Relaxed surfaces of BaAgIn4 (Cmcm)

Miller indices refer to the conventional cell with roughly a = 4.7 Å, b = 17.9 Å, c = 8.0 Å. A slab's termination, or an adsorbate's site, needn't be the most stable one. Unless it was free, the lattice is the bulk crystal's, which may come from another functional.

A (100) slab (10 Ag, 10 Ba and 40 In atoms), relaxed in r2SCAN:
60
Lattice="7.6684 0 0 0 17.776 0 0 0 25.3935" pbc="T T F"
In 0.434 3.08 7.726
In 3.4 3.08 7.726
Ba 1.917 6.551 7.669
Ba 5.751 11.225 7.669
In 4.269 14.696 7.726
In 7.234 14.696 7.726
Ag 5.751 4.735 7.944
Ag 1.917 13.041 7.944
In 5.751 7.579 8.028
In 1.917 10.197 8.028
In 0 0 8.191
In 3.834 0 8.191
In 4.237 5.704 10.249
In 7.266 5.704 10.249
In 0 8.888 10.156
In 3.834 8.888 10.156
In 0.402 12.072 10.249
In 3.432 12.072 10.249
In 1.917 1.282 10.294
Ba 5.751 2.228 10.324
Ag 1.917 4.057 10.271
Ag 5.751 13.719 10.271
Ba 1.917 15.548 10.324
In 5.751 16.494 10.294
In 0 0 12.697
In 3.834 0 12.697
In 0.435 3.23 12.697
In 3.399 3.23 12.697
Ag 5.751 4.898 12.697
Ba 1.917 6.754 12.697
In 5.751 7.665 12.697
In 1.917 10.111 12.697
Ba 5.751 11.022 12.697
Ag 1.917 12.878 12.697
In 4.269 14.546 12.697
In 7.233 14.546 12.697
In 1.917 1.282 15.1
Ba 5.751 2.228 15.07
Ag 1.917 4.057 15.122
In 4.237 5.704 15.144
In 7.266 5.704 15.144
In 0.402 12.072 15.144
In 3.432 12.072 15.144
Ag 5.751 13.719 15.122
Ba 1.917 15.548 15.07
In 5.751 16.494 15.1
In 0 8.888 15.237
In 3.834 8.888 15.237
In 0 0 17.202
In 3.834 0 17.202
In 5.751 7.579 17.366
In 1.917 10.197 17.366
Ag 5.751 4.735 17.45
Ag 1.917 13.041 17.45
In 0.434 3.08 17.667
In 3.4 3.08 17.667
Ba 1.917 6.551 17.724
Ba 5.751 11.225 17.724
In 4.269 14.696 17.667
In 7.234 14.696 17.667

A (112) slab (8 Ag, 8 Ba and 32 In atoms), relaxed in r2SCAN:
48
Lattice="9.2059 0 0 -2.4994 12.0247 0 0 0 26.376" pbc="T T F"
In 3.584 11.677 7.914
Ba 5.169 8.418 8.251
Ag 4.753 2.067 8.437
In 4.844 4.934 8.422
In 7.425 2.549 8.693
In 1.829 6.913 8.837
Ba 1.547 3.351 9.008
In 7.814 5.681 8.971
In -0.713 9.085 9.013
In 2.988 0.088 9.129
In 6.697 11.734 9.123
Ag 2.02 9.691 9.374
In 4.863 3.226 10.977
Ag 3.38 5.718 11.061
In 3.6 8.564 11.409
Ba 6.401 0.047 11.486
In 6.071 6.268 11.534
In 7.943 3.535 11.725
In 6.636 9.479 11.69
In 0.51 10.544 11.748
In 0.556 0.863 11.985
Ba 0.209 6.986 12.03
Ag 3.282 1.329 12.51
In 1.832 3.887 12.53
In 3.625 6.815 13.846
Ag 2.175 9.373 13.866
Ba 5.248 3.715 14.346
In 4.901 9.839 14.391
In 4.947 0.157 14.628
In 8.027 1.223 14.686
In 6.72 7.167 14.651
In -0.614 4.434 14.842
Ba -0.944 10.655 14.89
In 1.857 2.138 14.967
Ag 2.077 4.984 15.315
In 0.594 7.476 15.399
Ag 3.437 1.01 17.002
In 2.469 10.613 17.247
In 5.467 10.992 17.253
In 6.169 1.616 17.363
In 6.849 5.02 17.405
Ba 3.91 7.351 17.368
In 3.628 3.788 17.539
In 7.238 8.153 17.683
Ag 0.704 8.635 17.939
In 0.613 5.767 17.954
Ba 0.288 2.284 18.125
In -0.626 11.049 18.462

A (110) slab (6 Ag, 6 Ba and 24 In atoms), relaxed in r2SCAN:
36
Lattice="7.6684 0 0 0 9.2059 0 0 0 29.0539" pbc="T T F"
Ba 5.751 2.788 8.093
In 1.917 1.588 8.33
Ag 1.917 4.506 8.759
In 4.284 6.133 8.873
In 7.219 6.133 8.873
In 4.08 9.125 9.812
In 7.423 9.125 9.812
In 0.39 3.102 10.777
In 3.444 3.102 10.777
Ag 5.751 4.664 11.149
Ba 1.917 6.519 11.548
In 5.751 7.335 11.836
In 1.917 0.639 12.256
Ba 5.751 1.425 12.819
Ag 1.917 3.253 13.303
In 4.252 4.852 13.666
In 7.251 4.852 13.666
In 0 7.956 14.527
In 3.834 7.956 14.527
In 0.418 1.855 15.388
In 3.417 1.855 15.388
Ag 5.751 3.453 15.751
Ba 1.917 5.282 16.235
In 5.751 6.068 16.798
In 1.917 8.578 17.218
Ba 5.751 0.187 17.506
Ag 1.917 2.042 17.905
In 4.224 3.605 18.277
In 7.278 3.605 18.277
In 0.246 6.788 19.242
In 3.589 6.788 19.242
In 0.45 0.573 20.181
In 3.384 0.573 20.181
Ag 5.751 2.2 20.295
In 5.751 5.118 20.724
Ba 1.917 3.918 20.961
